Relaxed structures from a DFT study of OH adsorbed on Si-terminated CoSi2(111) precovered with 5.4 SiCl per nm²

They can include metastable forms and reference structures, such as a clean host or a free molecule. Learned potentials proposed many of the starting structures, and made any amorphous part.

A slab (Cl6Co36HOSi78), relaxed in rev-vdW-DF2 with the first 54 atoms held:
122
Lattice="11.3475 0 0 -5.6737 9.8272 0 0 0 27.5" pbc="T T F"
Si 0 2.184 6
Si 3.783 2.184 6
Si 7.565 2.184 6
Si -1.891 5.46 6
Si 1.891 5.46 6
Si 5.674 5.46 6
Si -3.782 8.735 6
Si 0 8.735 6
Si 3.783 8.735 6
Co 1.891 1.092 6.772
Co 5.674 1.092 6.772
Co 9.456 1.092 6.772
Co 0 4.368 6.772
Co 3.783 4.368 6.772
Co 7.565 4.368 6.772
Co -1.891 7.643 6.772
Co 1.891 7.643 6.772
Co 5.674 7.643 6.772
Si 0 0 7.544
Si 3.783 0 7.544
Si 7.565 0 7.544
Si -1.891 3.276 7.544
Si 1.891 3.276 7.544
Si 5.674 3.276 7.544
Si -3.783 6.552 7.544
Si 0 6.552 7.544
Si 3.783 6.552 7.544
Si 1.891 1.092 9.088
Si 5.674 1.092 9.088
Si 9.456 1.092 9.088
Si 0 4.368 9.088
Si 3.783 4.368 9.088
Si 7.565 4.368 9.088
Si -1.891 7.643 9.088
Si 1.891 7.643 9.088
Si 5.674 7.643 9.088
Co 0 0 9.861
Co 3.783 0 9.861
Co 7.565 0 9.861
Co -1.891 3.276 9.861
Co 1.891 3.276 9.861
Co 5.674 3.276 9.861
Co -3.783 6.552 9.861
Co 0 6.552 9.861
Co 3.783 6.552 9.861
Si 0 2.184 10.633
Si 3.783 2.184 10.633
Si 7.565 2.184 10.633
Si -1.891 5.46 10.633
Si 1.891 5.46 10.633
Si 5.674 5.46 10.633
Si -3.782 8.735 10.633
Si 0 8.735 10.633
Si 3.783 8.735 10.633
Si 7.569 0.003 12.183
Si 1.896 3.263 12.182
Si 5.682 3.271 12.183
Si 9.455 3.271 12.182
Si -3.774 6.548 12.175
Si -0.002 6.553 12.182
Si 3.797 6.555 12.182
Si -5.657 9.817 12.171
Si -1.883 9.822 12.175
Co 0.003 2.164 12.939
Co 3.789 2.175 12.95
Co 1.9 5.457 12.914
Co 5.684 5.458 12.95
Co 3.8 8.742 12.942
Co 7.567 2.182 12.978
Co -1.894 5.46 12.956
Co -3.767 8.726 12.963
Co -0.001 8.737 12.958
Si 1.894 1.085 13.718
Si 5.674 1.086 13.738
Si 9.458 1.091 13.728
Si 0.006 4.367 13.675
Si 3.78 4.369 13.708
Si 7.569 4.37 13.737
Si -1.882 7.639 13.745
Si 1.895 7.64 13.684
Si 5.681 7.644 13.719
Si 0.002 2.186 15.214
Si 3.761 2.199 15.23
Si 1.87 5.473 15.214
Si 5.65 5.47 15.23
Si -3.777 8.733 15.236
Si 3.781 8.732 15.218
Si 7.553 2.191 15.257
Si -1.87 5.478 15.253
Si -0.004 8.704 15.256
Co 0.001 4.362 15.959
Co 3.763 4.378 16.027
Co 1.898 7.644 15.976
Co 1.881 1.107 16.1
Co 5.648 1.093 16.117
Co 9.45 1.095 16.117
Co 7.552 4.388 16.117
Co 5.657 7.644 16.103
Co -1.873 7.632 16.154
Si 3.803 0.021 16.69
Si 11.3 0.028 16.676
Si -1.8 3.341 16.727
Si 1.872 3.33 16.656
Si 5.575 3.333 16.739
Si 3.73 6.538 16.66
Si 7.558 6.521 16.69
Si 1.881 9.721 16.729
Si 0.085 6.494 16.856
Si 1.858 0.383 18.21
Si 6.301 1.468 18.203
Si 8.801 1.476 18.202
Si 7.558 3.644 18.206
Si 6.273 8.029 18.211
Si -2.575 8.034 18.254
O 0.24 6.326 18.512
H 0.758 7.02 18.959
Cl 1.85 1.324 20.039
Cl 5.455 7.57 20.044
Cl 5.567 1.022 20.076
Cl 9.533 1.042 20.076
Cl 7.555 4.502 20.076
Cl -2.002 7.725 20.207

A slab (Cl6Co36HOSi78), relaxed in rev-vdW-DF2 with the first 54 atoms held:
122
Lattice="11.3475 0 0 -5.6737 9.8272 0 0 0 27.5" pbc="T T F"
Si 0 2.184 6
Si 3.783 2.184 6
Si 7.565 2.184 6
Si -1.891 5.46 6
Si 1.891 5.46 6
Si 5.674 5.46 6
Si -3.782 8.735 6
Si 0 8.735 6
Si 3.783 8.735 6
Co 1.891 1.092 6.772
Co 5.674 1.092 6.772
Co 9.456 1.092 6.772
Co 0 4.368 6.772
Co 3.783 4.368 6.772
Co 7.565 4.368 6.772
Co -1.891 7.643 6.772
Co 1.891 7.643 6.772
Co 5.674 7.643 6.772
Si 0 0 7.544
Si 3.783 0 7.544
Si 7.565 0 7.544
Si -1.891 3.276 7.544
Si 1.891 3.276 7.544
Si 5.674 3.276 7.544
Si -3.783 6.552 7.544
Si 0 6.552 7.544
Si 3.783 6.552 7.544
Si 1.891 1.092 9.088
Si 5.674 1.092 9.088
Si 9.456 1.092 9.088
Si 0 4.368 9.088
Si 3.783 4.368 9.088
Si 7.565 4.368 9.088
Si -1.891 7.643 9.088
Si 1.891 7.643 9.088
Si 5.674 7.643 9.088
Co 0 0 9.861
Co 3.783 0 9.861
Co 7.565 0 9.861
Co -1.891 3.276 9.861
Co 1.891 3.276 9.861
Co 5.674 3.276 9.861
Co -3.783 6.552 9.861
Co 0 6.552 9.861
Co 3.783 6.552 9.861
Si 0 2.184 10.633
Si 3.783 2.184 10.633
Si 7.565 2.184 10.633
Si -1.891 5.46 10.633
Si 1.891 5.46 10.633
Si 5.674 5.46 10.633
Si -3.782 8.735 10.633
Si 0 8.735 10.633
Si 3.783 8.735 10.633
Si 7.566 0.004 12.182
Si 1.895 3.263 12.182
Si 5.68 3.272 12.183
Si 9.453 3.273 12.182
Si -3.775 6.548 12.175
Si -0.004 6.553 12.182
Si 3.795 6.555 12.182
Si -5.659 9.819 12.171
Si -1.884 9.823 12.175
Co 0.001 2.167 12.94
Co 3.787 2.176 12.95
Co 1.897 5.456 12.915
Co 5.682 5.459 12.95
Co 3.797 8.743 12.941
Co 7.566 2.183 12.978
Co -1.895 5.461 12.959
Co -3.768 8.727 12.96
Co -0.003 8.737 12.959
Si 1.893 1.085 13.716
Si 5.672 1.087 13.738
Si 9.457 1.092 13.727
Si 0.004 4.368 13.679
Si 3.778 4.37 13.71
Si 7.567 4.371 13.737
Si -1.886 7.64 13.746
Si 1.893 7.639 13.68
Si 5.68 7.646 13.716
Si 0 2.188 15.215
Si 3.76 2.199 15.23
Si 1.87 5.472 15.214
Si 5.649 5.471 15.23
Si -3.779 8.733 15.234
Si 3.779 8.734 15.215
Si 7.55 2.192 15.257
Si -1.87 5.478 15.257
Si -0.005 8.706 15.258
Co 0.006 4.363 15.966
Co 3.764 4.378 16.032
Co 1.899 7.64 15.968
Co 1.879 1.106 16.096
Co 5.646 1.092 16.117
Co 9.447 1.098 16.115
Co 7.55 4.391 16.117
Co 5.655 7.647 16.096
Co -1.878 7.635 16.158
Si 3.799 0.024 16.691
Si 11.296 0.03 16.671
Si -1.802 3.342 16.728
Si 1.874 3.323 16.657
Si 5.577 3.331 16.74
Si 3.733 6.542 16.658
Si 7.552 6.524 16.692
Si 1.879 9.717 16.729
Si 0.047 6.524 16.839
Si 1.853 0.382 18.206
Si 6.297 1.463 18.206
Si 8.797 1.474 18.201
Si 7.556 3.643 18.205
Si 6.269 8.03 18.206
Si -2.572 8.036 18.262
O 0.146 6.466 18.507
H 0.942 6.03 18.86
Cl 1.835 1.329 20.034
Cl 5.439 7.569 20.032
Cl 5.553 1.039 20.077
Cl 9.531 1.047 20.075
Cl 7.552 4.5 20.076
Cl -2.062 7.742 20.23

A slab (Cl6Co36HOSi78), relaxed in rev-vdW-DF2 with the first 54 atoms held:
122
Lattice="11.3475 0 0 -5.6737 9.8272 0 0 0 27.5" pbc="T T F"
Si 0 2.184 6
Si 3.783 2.184 6
Si 7.565 2.184 6
Si -1.891 5.46 6
Si 1.891 5.46 6
Si 5.674 5.46 6
Si -3.782 8.735 6
Si 0 8.735 6
Si 3.783 8.735 6
Co 1.891 1.092 6.772
Co 5.674 1.092 6.772
Co 9.456 1.092 6.772
Co 0 4.368 6.772
Co 3.783 4.368 6.772
Co 7.565 4.368 6.772
Co -1.891 7.643 6.772
Co 1.891 7.643 6.772
Co 5.674 7.643 6.772
Si 0 0 7.544
Si 3.783 0 7.544
Si 7.565 0 7.544
Si -1.891 3.276 7.544
Si 1.891 3.276 7.544
Si 5.674 3.276 7.544
Si -3.783 6.552 7.544
Si 0 6.552 7.544
Si 3.783 6.552 7.544
Si 1.891 1.092 9.088
Si 5.674 1.092 9.088
Si 9.456 1.092 9.088
Si 0 4.368 9.088
Si 3.783 4.368 9.088
Si 7.565 4.368 9.088
Si -1.891 7.643 9.088
Si 1.891 7.643 9.088
Si 5.674 7.643 9.088
Co 0 0 9.861
Co 3.783 0 9.861
Co 7.565 0 9.861
Co -1.891 3.276 9.861
Co 1.891 3.276 9.861
Co 5.674 3.276 9.861
Co -3.783 6.552 9.861
Co 0 6.552 9.861
Co 3.783 6.552 9.861
Si 0 2.184 10.633
Si 3.783 2.184 10.633
Si 7.565 2.184 10.633
Si -1.891 5.46 10.633
Si 1.891 5.46 10.633
Si 5.674 5.46 10.633
Si -3.782 8.735 10.633
Si 0 8.735 10.633
Si 3.783 8.735 10.633
Si -0.002 0.006 12.176
Si 7.571 0.013 12.174
Si 1.884 3.273 12.174
Si 5.673 3.268 12.181
Si 9.454 3.276 12.179
Si -3.777 6.551 12.182
Si -0.007 6.555 12.174
Si 3.788 6.552 12.181
Si -1.89 9.824 12.166
Co 3.775 2.17 12.943
Co 1.887 5.464 12.934
Co 5.686 5.451 12.937
Co -3.78 8.737 12.949
Co -0.006 2.185 12.973
Co 7.562 2.192 12.98
Co -1.895 5.457 12.973
Co 0.005 8.744 12.954
Co 3.783 8.737 12.951
Si 1.88 1.088 13.722
Si 5.669 1.097 13.725
Si 9.449 1.092 13.729
Si 0.003 4.37 13.718
Si 3.782 4.368 13.685
Si 1.886 7.644 13.711
Si 5.673 7.635 13.712
Si -1.889 7.652 13.709
Si 7.562 4.374 13.758
Si -0.011 2.187 15.245
Si 3.736 2.179 15.203
Si 5.675 5.447 15.217
Si -1.913 5.47 15.246
Si 1.9 5.472 15.209
Si -3.798 8.736 15.221
Si 3.777 8.724 15.225
Si 0.001 8.756 15.222
Si 7.525 2.223 15.262
Co 3.787 4.378 15.996
Co 5.657 7.624 16.049
Co 1.867 1.091 16.126
Co 5.649 1.129 16.122
Co 9.431 1.085 16.108
Co 0.016 4.386 16.1
Co 7.585 4.414 16.141
Co 1.892 7.646 16.103
Co -1.891 7.662 16.086
Si 3.729 0.033 16.674
Si 7.586 0.029 16.689
Si 1.992 3.336 16.728
Si 5.553 3.273 16.715
Si 9.432 3.315 16.703
Si -0.002 6.516 16.671
Si 3.795 6.525 16.652
Si -3.798 6.615 16.652
Si 5.654 9.723 16.739
O 6.55 3.791 18.011
Si 5.649 0.363 18.214
Si 1.212 1.477 18.211
Si 10.065 1.466 18.202
Si 0.013 3.646 18.197
Si -1.26 8.016 18.199
Si 1.248 8.014 18.205
H 6.222 4.588 18.477
Cl -2.077 7.548 20.034
Cl 1.952 1.04 20.083
Cl 9.305 1.099 20.079
Cl 5.622 1.212 20.088
Cl -0.033 4.503 20.068
Cl 2.042 7.565 20.052
